Relaxed structures: I4/mmm CaO2(001) on P63/mmc WSe2(0001)

7 cells of CaO2(001) on 8 of WSe2(0001), with [100] along [11-20]; the film is strained by +0.8% and −0.2% in the plane and +0.0% along its normal. The learned potential PET-MAD placed the film on the substrate, for up to three pairs of terminations. DFT then relaxed up to 6 Å on each side of the interface, with the rest of the substrate held and the rest of the film rigid, and the same atoms of each slab alone.

The strained slab of I4/mmm CaO2(001) alone (42 Ca and 84 O atoms), relaxed in r2SCAN+rVV10:
126
Lattice="3.2993 0 0 0 22.8584 0 0 0 32" pbc="T T F"
O 0.163 2.186 6.957
O 0.163 5.451 6.957
O 0.163 8.716 6.957
O 0.162 11.981 6.957
O 0.164 15.247 6.957
O 0.169 18.513 6.957
O 0.159 21.779 6.957
Ca 1.815 0.542 7.768
Ca 1.815 3.807 7.767
Ca 1.814 7.073 7.767
Ca 1.814 10.338 7.767
Ca 1.813 13.604 7.767
Ca 1.813 16.869 7.767
Ca 1.815 20.134 7.767
O 0.165 2.17 8.462
O 0.165 5.436 8.461
O 0.165 8.702 8.461
O 0.165 11.968 8.461
O 0.163 15.233 8.461
O 0.16 18.498 8.461
O 0.17 21.763 8.462
O 1.798 0.611 10.288
O 1.796 3.877 10.287
O 1.8 7.142 10.287
O 1.797 10.407 10.287
O 1.798 13.673 10.287
O 1.799 16.938 10.287
O 1.793 20.203 10.287
Ca 0.159 2.2 11.016
Ca 0.159 5.466 11.016
Ca 0.16 8.731 11.015
Ca 0.159 11.996 11.016
Ca 0.159 15.262 11.016
Ca 0.16 18.527 11.016
Ca 0.157 21.793 11.015
O 1.82 0.526 11.775
O 1.82 3.791 11.775
O 1.82 7.057 11.775
O 1.82 10.322 11.775
O 1.82 13.587 11.775
O 1.82 16.853 11.775
O 1.82 20.118 11.775
O 0.171 2.158 13.589
O 0.171 5.424 13.589
O 0.171 8.689 13.589
O 0.171 11.955 13.589
O 0.171 15.22 13.589
O 0.171 18.486 13.589
O 0.171 21.751 13.589
Ca 1.82 0.526 14.341
Ca 1.82 3.791 14.341
Ca 1.82 7.057 14.341
Ca 1.82 10.322 14.341
Ca 1.82 13.587 14.341
Ca 1.82 16.853 14.341
Ca 1.82 20.118 14.341
O 0.171 2.158 15.092
O 0.171 5.424 15.092
O 0.171 8.689 15.092
O 0.171 11.955 15.092
O 0.171 15.22 15.092
O 0.171 18.486 15.092
O 0.171 21.751 15.092
O 1.82 0.526 16.906
O 1.82 3.791 16.906
O 1.82 7.057 16.906
O 1.82 10.322 16.906
O 1.82 13.587 16.906
O 1.82 16.853 16.906
O 1.82 20.118 16.906
Ca 0.171 2.158 17.657
Ca 0.171 5.424 17.657
Ca 0.171 8.689 17.657
Ca 0.171 11.955 17.657
Ca 0.171 15.22 17.657
Ca 0.171 18.486 17.657
Ca 0.171 21.751 17.657
O 1.82 0.526 18.409
O 1.82 3.791 18.409
O 1.82 7.057 18.409
O 1.82 10.322 18.409
O 1.82 13.587 18.409
O 1.82 16.853 18.409
O 1.82 20.118 18.409
O 0.171 2.158 20.222
O 0.171 5.424 20.222
O 0.171 8.689 20.222
O 0.171 11.955 20.222
O 0.171 15.22 20.222
O 0.171 18.486 20.222
O 0.171 21.751 20.222
Ca 1.809 0.526 20.957
Ca 1.809 3.792 20.957
Ca 1.809 7.057 20.957
Ca 1.809 10.323 20.957
Ca 1.809 13.588 20.957
Ca 1.809 16.854 20.957
Ca 1.809 20.119 20.957
O 0.154 2.163 21.719
O 0.154 5.428 21.719
O 0.154 8.694 21.719
O 0.154 11.959 21.719
O 0.154 15.225 21.719
O 0.154 18.49 21.719
O 0.154 21.755 21.719
O 1.819 0.52 23.563
O 1.819 3.786 23.563
O 1.819 7.051 23.563
O 1.819 10.317 23.563
O 1.819 13.582 23.563
O 1.819 16.847 23.563
O 1.819 20.113 23.563
Ca 0.167 2.151 24.25
Ca 0.167 5.416 24.25
Ca 0.167 8.682 24.25
Ca 0.167 11.947 24.25
Ca 0.167 15.213 24.25
Ca 0.167 18.478 24.25
Ca 0.167 21.744 24.25
O 1.816 0.516 25.072
O 1.816 3.781 25.072
O 1.816 7.047 25.072
O 1.816 10.312 25.072
O 1.816 13.578 25.072
O 1.816 16.843 25.072
O 1.816 20.109 25.072
